Relaxed structures from a DFT study of atomic F adsorbed on bare Ni(111)

They can include metastable forms and reference structures, such as a clean host or a free molecule. Learned potentials proposed many of the starting structures, and made any amorphous part.

A slab (FNi64, net moment 50.4 μB), relaxed in r2SCAN+rVV10 with the first 32 atoms held:
65
Lattice="9.8011 0 0 -4.9006 8.488 0 0 0 23" pbc="T T F"
Ni 0 1.415 5
Ni 2.45 1.415 5
Ni 4.901 1.415 5
Ni 7.351 1.415 5
Ni -1.225 3.537 5
Ni 1.225 3.537 5
Ni 3.675 3.537 5
Ni 6.126 3.537 5
Ni -2.45 5.659 5
Ni 0 5.659 5
Ni 2.45 5.659 5
Ni 4.901 5.659 5
Ni -3.675 7.781 5
Ni -1.225 7.781 5
Ni 1.225 7.781 5
Ni 3.675 7.781 5
Ni 1.225 0.707 7.001
Ni 3.675 0.707 7.001
Ni 6.126 0.707 7.001
Ni 8.576 0.707 7.001
Ni 0 2.829 7.001
Ni 2.45 2.829 7.001
Ni 4.901 2.829 7.001
Ni 7.351 2.829 7.001
Ni -1.225 4.951 7.001
Ni 1.225 4.951 7.001
Ni 3.675 4.951 7.001
Ni 6.126 4.951 7.001
Ni -2.45 7.073 7.001
Ni 0 7.073 7.001
Ni 2.45 7.073 7.001
Ni 4.901 7.073 7.001
Ni -1.21 2.117 8.988
Ni 1.239 2.137 9.022
Ni 3.684 2.118 8.988
Ni 6.138 2.115 8.995
Ni -2.438 4.238 8.987
Ni 0.017 4.241 8.998
Ni 2.455 4.241 8.996
Ni 4.91 4.239 8.988
Ni -1.194 6.347 9.02
Ni 3.669 6.347 9.021
Ni -3.664 6.36 8.982
Ni 1.236 6.351 8.998
Ni -4.887 8.48 8.982
Ni -2.439 8.48 8.982
Ni 0.01 8.479 8.988
Ni 2.462 8.478 8.988
Ni 0.01 1.392 10.973
Ni 2.474 1.391 10.973
Ni 4.918 1.403 10.979
Ni 7.369 1.405 10.979
Ni -1.249 3.505 10.964
Ni 1.244 3.48 11.023
Ni 3.731 3.503 10.964
Ni 6.143 3.526 10.978
Ni -2.448 5.649 10.973
Ni 4.933 5.649 10.972
Ni -0.025 5.674 11.024
Ni 2.508 5.671 11.022
Ni -3.659 7.771 10.967
Ni -1.216 7.783 10.973
Ni 1.242 7.817 10.963
Ni 3.701 7.782 10.973
F 1.235 4.946 12.411

A slab (FNi64, net moment 40.2 μB), relaxed in rev-vdW-DF2 with the first 32 atoms held:
65
Lattice="9.8913 0 0 -4.9457 8.5661 0 0 0 23.2116" pbc="T T F"
Ni 0 1.428 5.046
Ni 2.472 1.428 5.046
Ni 4.946 1.428 5.046
Ni 7.419 1.428 5.046
Ni -1.236 3.57 5.046
Ni 1.236 3.57 5.046
Ni 3.709 3.57 5.046
Ni 6.182 3.57 5.046
Ni -2.473 5.711 5.046
Ni 0 5.711 5.046
Ni 2.473 5.711 5.046
Ni 4.946 5.711 5.046
Ni -3.709 7.853 5.046
Ni -1.236 7.853 5.046
Ni 1.236 7.853 5.046
Ni 3.709 7.853 5.046
Ni 1.236 0.714 7.065
Ni 3.709 0.714 7.065
Ni 6.182 0.714 7.065
Ni 8.655 0.714 7.065
Ni 0 2.855 7.065
Ni 2.472 2.855 7.065
Ni 4.946 2.855 7.065
Ni 7.419 2.855 7.065
Ni -1.236 4.997 7.065
Ni 1.236 4.997 7.065
Ni 3.709 4.997 7.065
Ni 6.182 4.997 7.065
Ni -2.473 7.138 7.065
Ni 0 7.138 7.065
Ni 2.473 7.138 7.065
Ni 4.946 7.138 7.065
Ni 0.004 -0.001 9.07
Ni -1.231 2.138 9.07
Ni 1.239 2.137 9.07
Ni 3.711 2.138 9.072
Ni 6.188 2.138 9.072
Ni -2.466 4.28 9.072
Ni 0.005 4.299 9.103
Ni 2.475 4.28 9.072
Ni 4.95 4.28 9.078
Ni -3.705 6.424 9.072
Ni -1.229 6.424 9.084
Ni 1.238 6.424 9.085
Ni 3.714 6.423 9.072
Ni -2.453 8.554 9.104
Ni 0.004 8.559 9.084
Ni 2.461 8.553 9.104
Ni 0.003 1.425 11.07
Ni 2.467 1.438 11.071
Ni 7.431 1.437 11.071
Ni 4.949 1.463 11.054
Ni -1.239 3.553 11.071
Ni 1.248 3.551 11.071
Ni 3.715 3.567 11.075
Ni 6.187 3.566 11.075
Ni -2.502 5.69 11.054
Ni 0.007 5.654 11.117
Ni 2.511 5.688 11.055
Ni 4.951 5.707 11.075
Ni -3.721 7.851 11.071
Ni -1.279 7.876 11.118
Ni 1.288 7.873 11.119
Ni 3.73 7.85 11.071
F -0.001 7.138 12.519

A slab (FNi64, net moment 40.3 μB), relaxed in vdW-DF2 with the first 32 atoms held:
65
Lattice="10.2343 0 0 -5.1172 8.8632 0 0 0 24.0166" pbc="T T F"
Ni 0 1.478 5.221
Ni 2.558 1.478 5.221
Ni 5.118 1.478 5.221
Ni 7.676 1.478 5.221
Ni -1.279 3.693 5.221
Ni 1.279 3.693 5.221
Ni 3.837 3.693 5.221
Ni 6.397 3.693 5.221
Ni -2.558 5.909 5.221
Ni 0 5.909 5.221
Ni 2.558 5.909 5.221
Ni 5.118 5.909 5.221
Ni -3.837 8.125 5.221
Ni -1.279 8.125 5.221
Ni 1.279 8.125 5.221
Ni 3.837 8.125 5.221
Ni 1.279 0.738 7.31
Ni 3.837 0.738 7.31
Ni 6.397 0.738 7.31
Ni 8.955 0.738 7.31
Ni 0 2.954 7.31
Ni 2.558 2.954 7.31
Ni 5.118 2.954 7.31
Ni 7.676 2.954 7.31
Ni -1.279 5.17 7.31
Ni 1.279 5.17 7.31
Ni 3.837 5.17 7.31
Ni 6.397 5.17 7.31
Ni -2.558 7.386 7.31
Ni 0 7.386 7.31
Ni 2.558 7.386 7.31
Ni 5.118 7.386 7.31
Ni -0.001 0.002 9.38
Ni -1.279 2.215 9.38
Ni 1.277 2.214 9.38
Ni 3.835 2.214 9.384
Ni 6.398 2.214 9.384
Ni -2.556 4.432 9.384
Ni 2.555 4.432 9.384
Ni 5.117 4.431 9.392
Ni 0 4.455 9.424
Ni 3.837 6.65 9.384
Ni -3.838 6.651 9.384
Ni -1.274 6.652 9.403
Ni 1.273 6.651 9.403
Ni 2.538 8.85 9.425
Ni -2.54 8.852 9.424
Ni -0.001 8.856 9.403
Ni 5.113 1.528 11.434
Ni -2.605 5.887 11.434
Ni 2.6 5.884 11.436
Ni -0.004 1.479 11.451
Ni 2.541 1.497 11.455
Ni 7.685 1.496 11.455
Ni -1.292 3.675 11.455
Ni 1.287 3.674 11.455
Ni 3.836 3.696 11.459
Ni 6.394 3.695 11.46
Ni -0.001 5.824 11.513
Ni 5.115 5.909 11.459
Ni -3.864 8.129 11.455
Ni 3.858 8.127 11.455
Ni -1.359 8.17 11.513
Ni 1.352 8.167 11.515
F -0.006 7.389 12.899

A slab (FNi64, net moment 42.4 μB), relaxed in RPBE with the first 32 atoms held:
65
Lattice="10.0491 0 0 -5.0245 8.7028 0 0 0 23.5819" pbc="T T F"
Ni 0 1.451 5.126
Ni 2.512 1.451 5.126
Ni 5.025 1.451 5.126
Ni 7.537 1.451 5.126
Ni -1.256 3.627 5.126
Ni 1.256 3.627 5.126
Ni 3.768 3.627 5.126
Ni 6.281 3.627 5.126
Ni -2.512 5.802 5.126
Ni 0 5.802 5.126
Ni 2.512 5.802 5.126
Ni 5.025 5.802 5.126
Ni -3.768 7.978 5.126
Ni -1.256 7.978 5.126
Ni 1.256 7.978 5.126
Ni 3.768 7.978 5.126
Ni 1.256 0.725 7.178
Ni 3.768 0.725 7.178
Ni 6.281 0.725 7.178
Ni 8.793 0.725 7.178
Ni 0 2.901 7.178
Ni 2.512 2.901 7.178
Ni 5.025 2.901 7.178
Ni 7.537 2.901 7.178
Ni -1.256 5.076 7.178
Ni 1.256 5.076 7.178
Ni 3.768 5.076 7.178
Ni 6.281 5.076 7.178
Ni -2.512 7.252 7.178
Ni 0 7.252 7.178
Ni 2.512 7.252 7.178
Ni 5.025 7.252 7.178
Ni -1.248 2.171 9.21
Ni 1.262 2.17 9.21
Ni 3.774 2.171 9.212
Ni 6.29 2.171 9.211
Ni -2.503 4.346 9.211
Ni 2.518 4.347 9.212
Ni 5.032 4.347 9.217
Ni 0.008 4.368 9.246
Ni -3.761 6.525 9.212
Ni -1.245 6.525 9.225
Ni 1.26 6.525 9.225
Ni 3.776 6.524 9.212
Ni -5.017 8.7 9.21
Ni -2.487 8.687 9.247
Ni 0.008 8.694 9.225
Ni 2.502 8.687 9.246
Ni 0.009 1.444 11.234
Ni 2.512 1.458 11.236
Ni 5.033 1.486 11.218
Ni 7.556 1.457 11.236
Ni -1.252 3.606 11.236
Ni 1.273 3.605 11.236
Ni 3.779 3.621 11.239
Ni 6.291 3.62 11.239
Ni -2.539 5.776 11.218
Ni 2.559 5.774 11.22
Ni 5.035 5.795 11.239
Ni -3.774 7.973 11.236
Ni 3.795 7.973 11.236
Ni 0.012 5.743 11.286
Ni -1.292 7.998 11.288
Ni 1.312 7.995 11.288
F 0.004 7.249 12.732
